Relaxed structures from a DFT study of interstitial H in amorphous In-Ga oxide (In:Ga = 3:1)

They can include metastable forms and reference structures, such as a clean host or a free molecule. Learned potentials proposed many of the starting structures, and made any amorphous part.

A periodic cell (Ga18HIn54O108, charge -1), relaxed in r2SCAN:
181
Lattice="13.3473 0 0 0 13.3473 0 0 0 13.3473" pbc="T T T"
In 10.212 4.473 0.02
In 8.353 12.055 0.037
O 10.191 0.327 0.205
O 3.614 4.851 0.268
In 7.917 7.031 0.331
O 7.373 0.614 0.539
Ga 5.489 5.146 0.492
O 4.412 0.646 0.847
O 1.896 1.557 0.826
In 3.734 2.692 0.782
O 5.787 3.37 0.898
In 10.383 9.83 0.864
In 0.256 10.97 0.889
In 1.847 5.755 1.176
In 3.006 9.051 1.244
O 9.421 6.022 1.285
O 6.868 11.078 1.261
O 13.319 6.832 1.362
In 0.093 2.541 1.478
O 11.503 3.907 1.531
O 6.28 6.422 1.566
In 2.615 13.088 1.577
O 8.9 8.615 1.771
O 9.501 11.617 1.814
In 7.403 2.335 1.877
O 5.008 9.246 2.002
O 3.244 11.121 1.984
O 11.944 10.072 2.199
Ga 10.351 13.325 2.174
O 11.816 1.278 2.34
O 3.089 7.12 2.259
O 1.224 9.43 2.27
O 0.768 12.26 2.494
O 1.024 4.462 2.612
O 9.084 1.193 2.801
Ga 9.556 7.139 2.771
O 3.608 3.008 2.928
In 12.435 5.332 2.898
In 8.022 10.326 2.896
O 8.417 3.834 3.014
In 12.928 8.289 2.958
In 5.085 11.259 3.007
In 5.506 7.513 3.138
In 10.359 2.8 3.206
O 11.273 7.067 3.286
O 0.952 1.869 3.394
O 3.903 13.257 3.487
O 6.316 1.644 3.609
Ga 4.502 1.657 3.72
O 11.3 12.485 3.701
In 13.094 0.3 3.835
In 1.836 10.845 3.775
O 6.852 11.786 3.906
Ga 7.576 5.108 4.028
O 6.816 8.956 3.96
Ga 11.409 10.701 4.007
O 8.408 6.768 4.126
O 11.779 3.862 4.23
O 5.795 5.579 4.163
In 2.412 7.072 4.22
O 9.671 10.007 4.246
In 1.976 3.424 4.276
O 0.37 6.691 4.319
O 12.835 9.683 4.641
O 3.824 10.897 4.757
In 7.076 0.221 4.951
O 4.28 7.718 4.951
O 2.027 9.066 5.082
O 1.452 12.494 5.112
O 2.739 5.242 5.246
O 3.813 1.762 5.525
O 10.08 2.15 5.604
In 3.537 12.88 5.645
O 8.02 4.581 5.733
In 7.516 8.166 5.707
O 12.458 0.807 5.818
Ga 3.931 9.377 5.809
Ga 9.283 10.954 5.778
O 8.742 12.691 5.866
In 4.737 5.696 5.986
O 0.722 3.536 6.113
Ga 0.515 9.174 6.149
Ga 8.573 2.947 6.22
In 11.992 3.05 6.16
In 0.378 5.706 6.247
O 11.024 11.247 6.259
O 5.53 12.871 6.321
O 7.162 1.782 6.481
O 5.702 9.549 6.54
In 10.591 0.16 6.559
O 11.69 5.335 6.59
O 6.332 6.888 6.895
O 8.268 9.916 6.869
In 0.436 12.689 6.907
In 4.98 2.218 7.184
O 8.995 7.127 7.184
O 0.412 7.654 7.154
O 0.357 10.559 7.328
O 5.499 4.26 7.449
Ga 10.738 6.532 7.525
In 6.437 11.31 7.452
In 7.71 5.423 7.644
O 3.312 9.327 7.595
O 3.866 6.49 7.831
O 2.671 12.37 7.752
O 0.944 1.043 8.03
O 8.71 3.51 8.023
O 11.232 8.287 8.127
O 0.961 5.187 8.214
In 5.156 8.296 8.216
In 11.782 10.607 8.164
O 12.037 12.711 8.176
O 11.961 2.702 8.321
In 1.228 3.135 8.328
O 9.673 0.788 8.384
O 3.194 2.233 8.595
In 8.986 8.834 8.595
In 7.751 1.514 8.652
Ga 3.214 10.81 8.693
Ga 2.339 6.195 8.817
O 5.738 1.369 8.906
O 7.431 12.503 8.907
O 5.005 11.148 9.031
Ga 2.412 0.407 9.051
O 10.368 5.572 9.13
In 13.098 7.973 9.199
O 6.986 8.846 9.173
In 5.052 5.272 9.364
O 10.019 10.629 9.356
In 12.61 0.905 9.49
In 10.376 3.455 9.462
O 7.165 5.801 9.654
O 1.665 7.56 9.8
In 9.456 12.58 9.799
O 3.09 4.934 9.961
O 12.66 9.917 10.101
O 4.74 7.494 10.216
O 2.466 10.273 10.271
In 5.727 12.669 10.29
O 0.569 2.404 10.36
O 0.904 13.031 10.352
O 3.552 0.191 10.479
In 4.47 2.161 10.512
O 8.619 2.62 10.481
O 9.473 8.096 10.51
O 5.63 3.833 10.722
Ga 10.43 6.521 10.717
O 11.075 0.318 10.802
In 6.816 7.588 10.817
O 12.227 6.996 10.883
H 0.494 4.779 10.954
In 2.941 8.369 11.2
In 10.813 9.652 11.201
In 0.844 11.132 11.301
In 7.558 4.302 11.357
O 5.978 1.068 11.54
O 11.234 3.715 11.508
O 8.322 12.958 11.46
Ga 13.028 3.363 11.733
In 2.232 4.654 11.804
O 9.275 5.693 11.896
O 3.022 2.622 11.992
In 1.648 0.896 12.067
In 8.708 1.449 12.285
O 5.752 11.798 12.273
O 6.553 5.827 12.422
Ga 11.717 0.084 12.528
O 1.871 6.744 12.536
O 9.507 10.576 12.494
O 7.164 8.595 12.556
O 12.925 1.511 12.724
In 13.254 7.628 12.698
O 12.348 11.677 12.663
O 3.991 9.001 12.801
O 1.003 9.49 12.764
O 11.428 8.594 12.923
O 1.685 12.299 13.046
Ga 5.736 0.149 13.099
O 8.487 3.26 13.261
O 0.649 3.996 13.257
In 5.757 9.93 13.305

A periodic cell (Ga18HIn54O108, charge -1), relaxed in HSE06:
181
Lattice="13.3473 0 0 0 13.3473 0 0 0 13.3473" pbc="T T T"
In 10.19 4.478 0.006
In 8.394 12.056 0.039
O 10.206 0.338 0.185
O 3.596 4.827 0.286
In 7.866 7.024 0.34
O 7.373 0.61 0.545
Ga 5.475 5.128 0.505
O 4.411 0.644 0.843
In 3.727 2.681 0.813
In 10.382 9.808 0.844
O 1.899 1.548 0.851
O 5.771 3.362 0.942
In 0.273 10.978 0.889
In 1.848 5.786 1.17
O 6.939 11.028 1.2
O 9.378 6.025 1.263
In 3.025 9.06 1.279
O 13.327 6.848 1.352
In 0.094 2.542 1.469
O 11.478 3.933 1.52
O 6.221 6.449 1.553
In 2.634 13.077 1.579
O 8.91 8.615 1.768
O 9.537 11.618 1.801
In 7.389 2.317 1.904
O 5.024 9.261 2.023
O 3.251 11.119 2.008
O 11.954 10.053 2.159
Ga 10.371 13.338 2.152
O 11.833 1.292 2.318
O 3.063 7.138 2.27
O 1.231 9.446 2.274
O 0.785 12.265 2.496
O 1.021 4.493 2.593
O 9.116 1.222 2.757
Ga 9.556 7.131 2.754
In 12.433 5.331 2.891
In 12.941 8.285 2.949
In 8.028 10.33 2.878
O 3.598 2.976 2.965
O 8.397 3.827 3.02
In 5.066 11.245 3.046
In 10.358 2.824 3.17
O 11.283 7.062 3.234
In 5.525 7.53 3.159
O 0.909 1.919 3.403
O 3.897 13.244 3.505
O 6.317 1.608 3.629
O 11.337 12.485 3.658
In 13.1 0.316 3.821
Ga 4.502 1.634 3.757
In 1.835 10.854 3.783
O 6.846 11.803 3.835
Ga 11.406 10.7 3.927
O 6.851 8.949 3.969
Ga 7.591 5.109 4.051
O 8.435 6.76 4.129
O 11.744 3.88 4.222
O 5.819 5.611 4.178
In 2.405 7.077 4.229
O 9.677 10.043 4.229
In 1.951 3.466 4.25
O 0.372 6.688 4.33
O 12.797 9.672 4.623
O 3.812 10.882 4.772
O 4.268 7.726 4.948
In 7.05 0.186 4.982
O 2.004 9.071 5.082
O 1.466 12.493 5.12
O 2.763 5.245 5.221
O 3.865 1.697 5.571
O 10.077 2.154 5.635
In 7.522 8.162 5.718
In 3.55 12.857 5.671
O 12.448 0.801 5.798
O 8.015 4.566 5.751
Ga 3.921 9.369 5.825
Ga 9.294 10.961 5.775
O 8.756 12.698 5.813
In 4.739 5.708 5.984
In 11.981 3.055 6.145
O 0.702 3.56 6.098
Ga 0.48 9.179 6.133
Ga 8.562 2.932 6.244
In 0.361 5.721 6.266
O 11.001 11.281 6.307
O 5.549 12.775 6.316
O 7.153 1.767 6.498
In 10.585 0.168 6.565
O 11.693 5.344 6.602
O 5.697 9.53 6.555
O 6.341 6.881 6.889
O 8.276 9.91 6.855
In 0.429 12.705 6.89
In 4.982 2.239 7.213
O 8.997 7.125 7.194
O 0.391 7.668 7.156
O 0.329 10.572 7.3
O 5.477 4.266 7.436
Ga 10.742 6.539 7.536
In 6.433 11.266 7.498
In 7.718 5.431 7.646
O 3.317 9.325 7.605
O 3.885 6.487 7.848
O 2.675 12.367 7.765
O 0.955 1.047 8.019
O 8.687 3.51 8.043
O 11.232 8.286 8.135
O 1.028 5.177 8.19
In 5.156 8.284 8.219
In 11.783 10.646 8.177
O 12.065 12.735 8.172
O 11.906 2.681 8.298
In 1.237 3.132 8.31
O 9.627 0.735 8.377
O 3.192 2.247 8.614
In 8.998 8.84 8.589
In 7.744 1.511 8.668
Ga 3.207 10.804 8.702
Ga 2.359 6.205 8.849
O 5.741 1.37 8.907
O 7.404 12.468 8.946
Ga 2.412 0.412 9.055
O 10.374 5.568 9.13
O 4.993 11.123 9.054
In 13.104 8.003 9.2
O 6.999 8.83 9.155
In 5.059 5.247 9.353
O 10.019 10.634 9.356
In 12.617 0.917 9.482
In 10.371 3.463 9.466
O 7.141 5.808 9.648
O 1.664 7.574 9.807
In 9.436 12.568 9.815
O 3.127 4.987 10.016
O 12.653 9.935 10.092
O 4.737 7.542 10.222
O 0.534 2.442 10.313
O 2.445 10.275 10.276
In 5.697 12.651 10.302
O 0.926 13.063 10.373
O 3.575 0.184 10.457
In 4.478 2.144 10.531
O 8.626 2.613 10.487
O 9.488 8.097 10.493
O 5.657 3.803 10.683
Ga 10.441 6.524 10.709
O 11.092 0.291 10.775
In 6.801 7.591 10.798
O 12.235 7.013 10.873
H 0.527 4.792 10.964
In 2.942 8.384 11.21
In 10.816 9.636 11.185
In 0.845 11.151 11.309
In 7.562 4.299 11.351
O 5.976 1.045 11.542
O 11.236 3.717 11.505
O 8.338 12.961 11.484
Ga 13.02 3.345 11.73
In 2.223 4.639 11.818
O 9.28 5.678 11.867
O 3.016 2.601 11.998
In 1.653 0.889 12.096
In 8.69 1.452 12.297
O 5.713 11.792 12.277
O 6.548 5.788 12.438
Ga 11.721 0.085 12.501
O 1.867 6.747 12.543
O 7.133 8.565 12.543
O 9.547 10.588 12.48
O 12.941 1.503 12.693
In 13.258 7.643 12.693
O 12.393 11.705 12.667
O 3.97 9.025 12.825
O 0.977 9.508 12.755
O 11.428 8.588 12.902
Ga 5.742 0.136 13.105
O 1.715 12.302 13.056
O 8.478 3.263 13.245
O 0.631 3.969 13.255
In 5.756 9.931 13.294

A periodic cell (Ga18HIn54O108, charge -1), relaxed in r2SCAN:
181
Lattice="13.3473 0 0 0 13.3473 0 0 0 13.3473" pbc="T T T"
In 10.154 4.39 0.035
In 8.552 12.095 0.146
In 8.103 7.064 0.249
O 10.282 0.188 0.345
O 3.687 4.852 0.302
Ga 5.581 5.176 0.542
O 7.338 0.554 0.596
O 4.385 0.643 0.843
In 3.798 2.701 0.829
In 10.284 9.462 0.832
In 0.011 10.732 0.84
O 1.885 1.66 0.853
O 5.835 3.389 0.942
In 1.875 5.766 1.137
In 2.992 9.094 1.123
O 6.916 11.118 1.247
O 13.333 6.813 1.321
O 11.584 3.829 1.444
O 9.356 5.837 1.397
O 6.395 6.478 1.544
In 2.55 13.075 1.514
In 0.069 2.488 1.583
In 7.44 2.303 1.901
O 9.539 11.497 1.936
O 8.79 8.533 1.967
O 5 9.282 1.996
O 3.212 11.118 1.96
O 3.07 7.161 2.2
O 1.159 9.396 2.204
O 11.79 9.927 2.251
Ga 10.384 13.23 2.264
O 11.819 1.25 2.45
O 0.684 12.191 2.355
O 1.005 4.367 2.466
In 12.425 5.289 2.813
Ga 9.507 7.019 2.835
O 9.081 1.097 2.881
O 3.624 3.026 2.945
In 12.913 8.235 2.994
In 8.02 10.332 2.954
In 5.069 11.271 2.978
O 8.427 3.747 3.124
In 5.554 7.546 3.099
O 11.261 6.988 3.241
In 10.362 2.717 3.293
O 0.988 1.817 3.455
O 3.869 13.257 3.452
O 6.297 1.634 3.595
Ga 4.486 1.643 3.716
In 1.817 10.829 3.685
O 11.329 12.418 3.777
In 13.134 0.217 3.854
O 6.816 11.792 3.919
Ga 7.54 5.086 4.029
O 6.798 8.969 4.013
Ga 11.338 10.613 3.982
O 5.766 5.575 4.091
O 11.822 3.844 4.2
O 8.403 6.721 4.233
In 2.427 7.093 4.172
In 1.974 3.439 4.26
O 0.39 6.62 4.253
O 9.624 9.967 4.386
O 12.772 9.626 4.67
O 3.814 10.907 4.729
In 7.128 0.236 4.905
O 4.287 7.731 4.911
O 2.01 9.077 5.015
O 1.422 12.466 5.054
O 2.761 5.249 5.166
O 3.798 1.753 5.516
O 10.104 2.173 5.595
In 3.54 12.875 5.599
In 7.543 8.196 5.745
O 12.479 0.832 5.82
O 7.907 4.577 5.753
Ga 3.954 9.384 5.765
In 4.737 5.709 5.929
Ga 9.3 10.959 5.889
O 8.734 12.697 5.913
O 0.742 3.607 6.111
Ga 0.534 9.216 6.14
Ga 8.598 2.992 6.193
In 12.029 3.061 6.161
In 0.319 5.759 6.23
O 5.539 12.936 6.311
O 7.209 1.793 6.446
O 11.016 11.299 6.374
O 5.713 9.575 6.531
In 10.63 0.158 6.568
O 11.639 5.372 6.577
O 6.309 6.902 6.879
In 0.484 12.749 6.905
O 8.255 9.95 6.987
In 5.018 2.195 7.137
O 0.465 7.689 7.145
O 8.983 7.175 7.259
O 0.401 10.613 7.303
O 5.449 4.256 7.4
In 6.47 11.364 7.405
O 3.303 9.341 7.539
In 7.699 5.463 7.643
Ga 10.732 6.572 7.564
O 2.688 12.426 7.698
O 3.825 6.497 7.779
O 0.994 1.153 8.005
O 8.759 3.564 7.99
O 11.275 8.316 8.127
O 0.887 5.269 8.221
In 5.166 8.324 8.195
In 11.853 10.669 8.213
O 12.134 12.771 8.213
O 11.943 2.742 8.312
In 1.326 3.243 8.324
O 9.73 0.809 8.389
In 7.803 1.504 8.566
O 3.247 2.277 8.607
Ga 3.243 10.845 8.607
In 8.99 8.882 8.726
Ga 2.287 6.305 8.763
O 5.816 1.473 8.893
O 7.453 12.55 8.931
Ga 2.48 0.472 9.02
O 5.047 11.106 8.962
O 10.411 5.629 9.189
In 13.084 8.008 9.216
In 4.959 5.24 9.269
O 6.978 8.774 9.253
O 10.09 10.698 9.411
In 12.677 1.015 9.467
In 10.37 3.503 9.458
O 7.069 5.812 9.623
O 1.644 7.621 9.822
In 9.529 12.643 9.84
O 2.953 4.919 9.865
O 4.618 7.476 10.149
O 12.78 9.98 10.092
O 2.524 10.371 10.212
O 3.742 0.161 10.343
In 5.746 12.6 10.282
O 1.037 13.23 10.33
O 0.564 2.655 10.371
O 8.534 2.686 10.423
In 4.568 2.134 10.5
O 9.704 8.213 10.565
O 11.16 0.407 10.806
O 5.511 3.926 10.782
Ga 10.462 6.558 10.796
In 6.583 7.566 10.9
O 12.269 7.035 10.997
In 2.924 8.491 11.211
In 7.519 4.4 11.256
In 10.998 9.787 11.258
In 1.027 11.29 11.334
O 11.214 3.772 11.493
O 8.406 12.909 11.523
O 6.076 1.063 11.609
Ga 12.923 3.263 11.826
In 2.484 4.656 11.813
O 9.258 5.653 11.885
O 3.131 2.594 11.997
In 1.684 1.016 12.096
In 8.203 1.484 12.155
O 5.653 11.772 12.244
O 6.566 5.868 12.417
O 1.986 6.726 12.489
O 7.215 8.623 12.516
O 12.588 11.841 12.546
Ga 11.705 0.134 12.551
O 9.661 10.601 12.569
In 0.071 7.646 12.684
O 1.381 9.491 12.726
O 12.921 1.589 12.797
O 4.165 8.868 12.769
O 0.721 4.239 12.883
O 1.925 12.452 12.912
O 12.082 9.2 13.041
H 9.885 7.853 13.133
Ga 5.71 0.04 13.152
O 8.443 3.193 13.281
In 5.837 9.925 13.325

A periodic cell (Ga18HIn54O108, charge -1), relaxed in HSE06:
181
Lattice="13.3473 0 0 0 13.3473 0 0 0 13.3473" pbc="T T T"
In 10.136 4.376 0.028
In 8.593 12.106 0.145
In 8.084 7.067 0.245
O 3.68 4.853 0.313
O 10.343 0.151 0.351
Ga 5.585 5.174 0.539
O 7.339 0.552 0.597
In 10.271 9.461 0.803
O 4.402 0.663 0.883
O 1.889 1.676 0.877
In 3.8 2.709 0.863
In 13.341 10.697 0.872
O 5.829 3.397 0.973
In 1.869 5.794 1.128
In 2.982 9.111 1.141
O 7.001 11.064 1.179
O 13.335 6.826 1.312
O 11.588 3.838 1.42
O 9.34 5.84 1.373
O 6.362 6.51 1.52
In 2.568 13.075 1.509
In 0.064 2.486 1.587
In 7.44 2.287 1.916
O 9.563 11.495 1.937
O 8.813 8.531 1.965
O 5.003 9.298 2.006
O 3.208 11.118 1.982
O 3.036 7.184 2.2
O 1.151 9.4 2.241
O 11.784 9.889 2.227
O 0.709 12.196 2.35
Ga 10.415 13.233 2.256
O 1.001 4.382 2.439
O 11.839 1.263 2.457
O 9.118 1.118 2.833
In 12.42 5.276 2.796
Ga 9.512 7.009 2.819
In 8.026 10.336 2.929
O 3.625 3.001 2.981
In 12.911 8.216 3.005
In 5.038 11.247 3.021
O 8.419 3.743 3.125
In 5.571 7.564 3.102
O 11.268 6.963 3.211
In 10.358 2.718 3.293
O 0.963 1.856 3.472
O 3.862 13.24 3.48
O 6.305 1.599 3.61
Ga 4.493 1.617 3.74
In 1.814 10.842 3.695
O 11.377 12.402 3.74
O 6.806 11.806 3.839
In 13.151 0.227 3.851
Ga 11.323 10.603 3.932
Ga 7.552 5.085 4.041
O 6.824 8.967 4.012
O 5.788 5.611 4.096
In 1.956 3.479 4.23
O 11.795 3.853 4.192
O 8.425 6.712 4.23
In 2.417 7.105 4.17
O 0.395 6.608 4.261
O 9.617 9.999 4.379
O 12.718 9.595 4.668
O 3.793 10.893 4.75
In 7.085 0.193 4.94
O 4.272 7.743 4.9
O 1.981 9.08 5.022
O 2.784 5.256 5.133
O 1.424 12.47 5.062
O 3.858 1.691 5.557
O 10.098 2.179 5.61
In 3.551 12.854 5.627
In 7.542 8.189 5.742
O 12.463 0.824 5.81
O 7.896 4.557 5.76
Ga 3.934 9.374 5.785
In 4.735 5.731 5.915
Ga 9.297 10.972 5.887
O 8.748 12.711 5.865
In 12.024 3.057 6.147
O 0.726 3.623 6.091
Ga 0.492 9.214 6.131
Ga 8.582 2.972 6.209
In 0.299 5.768 6.24
O 5.558 12.827 6.312
O 10.984 11.327 6.424
O 7.196 1.774 6.46
O 5.697 9.554 6.544
In 10.623 0.166 6.583
O 11.642 5.367 6.59
O 6.314 6.899 6.864
In 0.476 12.753 6.896
O 8.248 9.946 6.97
O 0.436 7.694 7.147
In 5.016 2.238 7.159
O 8.98 7.162 7.256
O 0.365 10.62 7.278
O 5.425 4.28 7.381
In 6.459 11.311 7.46
In 7.697 5.464 7.629
Ga 10.729 6.566 7.57
O 3.301 9.337 7.556
O 2.686 12.416 7.71
O 3.84 6.503 7.791
O 1.001 1.15 7.994
O 8.739 3.559 7.999
O 11.262 8.297 8.134
O 0.951 5.255 8.19
In 5.165 8.311 8.197
In 11.848 10.704 8.235
O 12.157 12.789 8.213
O 11.895 2.708 8.294
In 1.325 3.232 8.297
O 9.693 0.755 8.399
In 7.793 1.48 8.572
O 3.236 2.295 8.617
Ga 3.231 10.836 8.625
In 8.996 8.875 8.703
Ga 2.303 6.317 8.781
O 5.82 1.518 8.889
Ga 2.481 0.479 9.018
O 5.031 11.07 8.999
O 7.415 12.532 8.971
O 10.415 5.613 9.186
In 13.081 8.033 9.214
O 6.988 8.759 9.229
In 4.963 5.228 9.259
O 10.07 10.693 9.407
In 12.69 1.018 9.468
In 10.361 3.501 9.453
O 7.052 5.816 9.603
O 1.635 7.631 9.824
O 2.985 4.971 9.907
In 9.524 12.626 9.872
O 12.743 9.974 10.077
O 4.622 7.514 10.156
O 2.496 10.364 10.226
O 3.776 0.164 10.298
O 0.537 2.681 10.328
In 5.721 12.57 10.308
O 8.527 2.691 10.427
O 1.067 13.269 10.351
In 4.574 2.128 10.507
O 9.684 8.188 10.54
O 11.204 0.347 10.801
O 5.529 3.913 10.753
Ga 10.463 6.546 10.786
In 6.587 7.567 10.877
O 12.259 7.058 10.996
In 7.524 4.414 11.225
In 2.925 8.489 11.217
In 10.979 9.73 11.23
In 1.104 11.343 11.401
O 11.207 3.76 11.483
O 8.429 12.939 11.546
O 6.059 1.049 11.619
Ga 12.922 3.279 11.802
In 2.498 4.662 11.827
O 9.265 5.632 11.868
O 3.142 2.601 12.002
In 1.687 1.059 12.117
In 8.148 1.502 12.15
O 5.628 11.777 12.265
O 6.574 5.849 12.411
Ga 11.747 0.124 12.548
O 1.979 6.751 12.493
O 7.178 8.601 12.503
O 9.711 10.627 12.547
O 12.711 11.883 12.607
In 0.066 7.66 12.683
O 12.944 1.607 12.777
O 0.726 4.261 12.838
O 4.131 8.921 12.782
O 1.368 9.525 12.775
O 2.065 12.522 12.881
O 12.068 9.197 13.017
H 9.844 7.864 13.097
Ga 5.705 0.039 13.174
O 8.445 3.174 13.292
In 5.833 9.924 13.32

A periodic cell (Ga18HIn54O108, charge -1), relaxed in r2SCAN:
181
Lattice="13.3473 0 0 0 13.3473 0 0 0 13.3473" pbc="T T T"
In 5.894 9.883 0.028
In 10.186 4.415 0.062
In 8.55 12.255 0.178
O 3.693 4.809 0.29
In 8.065 6.971 0.251
O 8.896 2.843 0.354
O 10.41 0.068 0.486
Ga 5.546 5.163 0.544
O 7.291 0.609 0.599
O 4.355 0.603 0.805
In 3.81 2.663 0.784
O 5.895 3.369 0.828
In 0.271 10.923 0.845
O 1.864 1.625 0.89
In 10.366 9.798 0.93
In 1.866 5.72 1.035
In 3.084 9.045 1.2
O 0.033 6.827 1.298
O 6.872 11.175 1.325
O 11.667 3.883 1.47
O 9.352 5.867 1.462
O 6.371 6.457 1.535
In 0.083 2.521 1.632
In 2.594 13.101 1.608
O 8.902 8.565 1.784
In 7.502 2.364 1.896
O 5.067 9.255 2.028
O 3.278 11.125 1.975
O 9.496 11.533 2.005
O 3.073 7.103 2.163
O 1.257 9.437 2.195
O 11.965 10.084 2.222
Ga 10.44 13.229 2.369
O 11.816 1.298 2.549
O 1.046 4.379 2.469
O 0.771 12.243 2.467
In 12.475 5.329 2.834
Ga 9.568 7.116 2.814
O 3.675 3.004 2.883
In 12.979 8.285 2.908
In 8.023 10.326 2.973
In 5.133 11.328 2.984
O 9.075 0.998 3.085
In 5.618 7.519 3.127
O 8.494 3.727 3.237
O 11.324 7.072 3.209
In 10.398 2.755 3.316
O 6.347 1.665 3.536
O 1.032 1.831 3.478
O 3.934 13.273 3.462
Ga 4.55 1.667 3.72
In 1.891 10.827 3.733
O 11.39 12.424 3.841
In 13.195 0.241 3.908
O 6.879 8.942 4.02
O 6.852 11.806 4.038
Ga 7.688 5.127 4.112
O 5.908 5.585 4.125
In 2.447 7.053 4.14
Ga 11.431 10.619 4.058
O 11.871 3.884 4.239
O 0.402 6.642 4.246
O 8.505 6.785 4.245
In 2.049 3.437 4.259
O 9.697 9.935 4.342
In 7.53 0.352 4.626
O 12.878 9.621 4.641
O 3.878 10.93 4.749
O 4.318 7.723 4.87
O 2.072 9.059 5.01
O 2.858 5.221 5.067
O 1.486 12.471 5.095
O 3.82 1.823 5.479
O 10.173 2.163 5.627
In 3.573 12.916 5.611
Ga 3.976 9.37 5.748
O 8.072 4.637 5.843
In 7.536 8.181 5.802
O 12.549 0.805 5.855
In 4.754 5.701 5.887
Ga 9.325 10.888 5.876
O 8.812 12.638 5.868
O 0.787 3.64 6.104
Ga 0.597 9.191 6.144
In 12.112 2.991 6.16
In 0.159 5.754 6.184
Ga 8.703 3.019 6.273
O 11.07 11.204 6.322
O 7.344 1.751 6.355
In 10.705 0.073 6.52
O 5.727 9.577 6.522
O 5.445 13.11 6.518
O 11.501 5.381 6.582
O 6.261 6.904 6.911
O 8.251 9.957 7.007
In 0.554 12.701 6.952
In 5.132 2.095 7.098
O 0.486 7.658 7.123
O 5.43 4.239 7.312
O 8.897 7.185 7.329
O 0.411 10.558 7.324
In 6.415 11.418 7.341
O 3.294 9.328 7.514
Ga 10.651 6.604 7.577
In 7.617 5.424 7.713
O 3.714 6.496 7.702
O 2.658 12.384 7.726
O 1.012 1.173 8.034
O 8.74 3.499 8.118
O 11.25 8.337 8.096
O 0.669 5.296 8.18
In 5.137 8.348 8.221
In 11.836 10.64 8.211
O 12.211 12.717 8.211
O 9.75 0.513 8.306
O 11.929 2.707 8.292
In 1.369 3.308 8.398
In 7.909 1.372 8.476
O 3.304 2.221 8.59
Ga 2.107 6.36 8.606
Ga 3.22 10.807 8.623
In 8.941 8.883 8.78
Ga 2.488 0.461 9.009
O 6.04 1.931 8.958
O 5.048 10.981 8.952
O 7.357 12.554 8.963
In 4.731 5.189 9.113
O 10.323 5.715 9.236
In 13.034 7.987 9.201
O 6.945 8.699 9.312
In 12.69 1.002 9.45
In 10.486 3.652 9.449
O 10.057 10.691 9.418
O 6.825 5.703 9.618
O 2.671 4.846 9.652
O 1.623 7.684 9.735
In 9.432 12.578 9.932
O 4.527 7.464 10.135
O 12.725 9.97 10.103
O 3.807 0.079 10.236
O 2.516 10.361 10.245
In 5.702 12.455 10.327
O 9.37 2.104 10.42
O 0.512 2.637 10.364
O 1.053 13.207 10.387
In 4.538 2.088 10.466
H 10.113 1.469 10.642
O 9.715 8.24 10.592
O 11.212 0.299 10.819
O 4.895 4.125 10.903
Ga 10.503 6.607 10.877
O 12.337 6.946 10.924
In 6.473 7.484 10.929
In 7.068 4.23 11.178
In 2.88 8.441 11.219
In 10.94 9.833 11.301
In 0.913 11.217 11.261
O 11.308 3.951 11.527
O 5.969 0.994 11.588
O 8.412 13.116 11.601
In 2.684 4.601 11.702
Ga 12.981 3.323 11.847
O 3.085 2.448 11.994
In 7.983 1.789 12.107
O 9.371 5.902 12.127
In 1.597 0.954 12.178
O 5.699 11.71 12.285
O 6.502 5.849 12.401
O 2.006 6.737 12.414
O 7.216 8.547 12.531
Ga 11.718 0.079 12.586
O 9.541 10.661 12.586
O 12.448 11.675 12.551
In 0.008 7.631 12.658
O 1.144 9.489 12.684
O 12.893 1.587 12.808
O 0.886 4.226 12.844
O 4.114 8.976 12.77
O 11.602 8.735 12.981
O 1.695 12.34 13.062
Ga 5.713 0.002 13.161
